Relaxed structures: GaSb/In0.125Ga0.875As0.4375Sb0.5625 on In0.125Ga0.875As0.4375Sb0.5625(001)

Each layer is strained to the substrate's lattice, and an alloy is one quasirandom cell.

Bulk In0.125Ga0.875As0.4375Sb0.5625, strained in its (001) plane (7 As, 14 Ga, 2 In and 9 Sb atoms), relaxed in r2SCAN+rVV10:
32
Lattice="8.4315 0 0 0 8.4315 0 0 0 11.9159" pbc="T T T"
Ga 4.227 4.085 0.607
Ga 4.151 0.126 0.749
Ga 8.402 4.198 0.704
In 0.088 0.016 0.881
Sb 2.13 4.105 2.186
As 2.253 0.14 2.304
Sb 6.283 4.18 2.279
Sb 6.206 0.024 2.369
In 2.232 6.405 3.741
Ga 2.139 2.046 3.845
Ga 6.193 6.314 3.839
Ga 6.312 2.102 3.926
As 0.02 2.052 5.244
As 4.209 2.087 5.267
Sb 8.365 6.346 5.311
As 4.282 6.353 5.352
Ga 4.221 4.2 6.565
Ga 4.23 0.029 6.726
Ga 0.001 4.076 6.655
Ga 8.418 0.107 6.806
As 2.136 0.041 8.133
Sb 2.152 4.189 8.128
As 6.292 0.05 8.153
Sb 6.283 4.174 8.156
Ga 2.126 6.422 9.526
Ga 2.222 2.024 9.629
Ga 6.299 6.436 9.555
Ga 6.197 2.002 9.653
Sb 8.425 2.125 11.044
As 4.206 2.047 11.115
Sb 0.011 6.306 11.064
Sb 4.196 6.373 11.144

A superlattice of the two layers (11 As, 44 Ga, 4 In and 37 Sb atoms), relaxed in r2SCAN:
96
Lattice="8.4315 0 0 0 8.4315 0 0 0 36.5914" pbc="T T T"
Ga 4.242 0.025 0.761
Ga 8.42 0.102 0.803
Ga 0.019 4.104 0.793
Ga 4.22 4.185 0.795
Sb 2.124 0.015 2.323
Sb 6.335 4.172 2.346
Sb 6.321 0.039 2.361
Sb 2.117 4.195 2.354
Ga 2.13 2.097 3.913
Ga 6.31 2.111 3.948
Ga 2.106 6.329 3.876
Ga 6.335 6.317 3.865
Sb 0.002 6.324 5.441
Sb 4.222 6.321 5.432
Sb 0.012 2.104 5.461
Sb 4.21 2.106 5.496
Ga 0.005 4.219 7.008
Ga 4.214 4.231 7.021
Ga 0.003 8.425 7.008
Ga 4.216 8.413 7.02
Sb 2.105 4.22 8.575
Sb 6.328 4.218 8.569
Sb 2.103 8.426 8.573
Sb 6.33 8.427 8.566
Ga 2.102 2.107 10.13
Ga 6.327 2.104 10.124
Ga 2.101 6.323 10.131
Ga 6.328 6.326 10.125
Sb 4.217 2.1 11.68
Sb 8.426 2.109 11.701
Sb 4.215 6.333 11.673
Sb 8.428 6.321 11.688
Ga 4.224 4.221 13.214
Ga 4.205 8.428 13.249
Ga 8.416 4.225 13.26
Ga 0 8.421 13.252
Sb 2.127 4.224 14.77
Sb 6.296 4.235 14.811
Sb 2.103 8.427 14.82
Sb 6.317 8.413 14.802
Ga 2.111 2.135 16.34
Ga 6.307 2.101 16.329
Ga 2.129 6.3 16.365
Ga 6.289 6.331 16.405
Sb 4.215 2.1 17.9
Sb 8.417 2.173 17.857
Sb 0.011 6.257 17.897
Sb 4.188 6.344 17.998
Ga 4.14 0.058 19.545
Ga 4.233 4.175 19.483
Ga 8.398 4.197 19.499
In 0.084 0.018 19.577
Sb 2.109 4.114 21
Sb 6.225 0.013 21.129
As 2.219 0.129 21.066
Sb 6.303 4.199 21.103
In 2.203 6.417 22.541
Ga 2.136 2.035 22.623
Ga 6.213 6.333 22.645
Ga 6.312 2.092 22.699
As 0.017 2.047 24.027
As 4.208 2.079 24.041
As 4.276 6.359 24.127
Sb 8.362 6.354 24.131
Ga 4.221 4.198 25.342
Ga 0.001 4.07 25.444
Ga 4.229 0.028 25.507
Ga 8.42 0.116 25.6
As 2.139 0.045 26.916
As 6.29 0.052 26.934
Sb 2.154 4.188 26.914
Sb 6.281 4.174 26.941
Ga 2.126 6.428 28.308
Ga 6.299 6.441 28.335
Ga 2.219 2.02 28.414
Ga 6.196 1.998 28.434
Sb 8.423 2.111 29.831
Sb 0.011 6.318 29.846
As 4.207 2.038 29.89
Sb 4.197 6.38 29.923
Ga 4.229 4.081 31.276
Ga 8.402 4.2 31.38
Ga 4.157 0.129 31.457
In 0.088 0.013 31.609
Sb 2.136 4.1 32.847
Sb 6.279 4.175 32.94
As 2.265 0.139 33.024
Sb 6.199 0.023 33.101
In 2.256 6.375 34.426
Ga 2.149 2.074 34.538
Ga 6.176 6.277 34.527
Ga 6.314 2.135 34.623
As 0.029 2.099 35.929
As 4.212 2.126 35.976
Sb 8.368 6.321 35.959
As 4.285 6.301 36.068
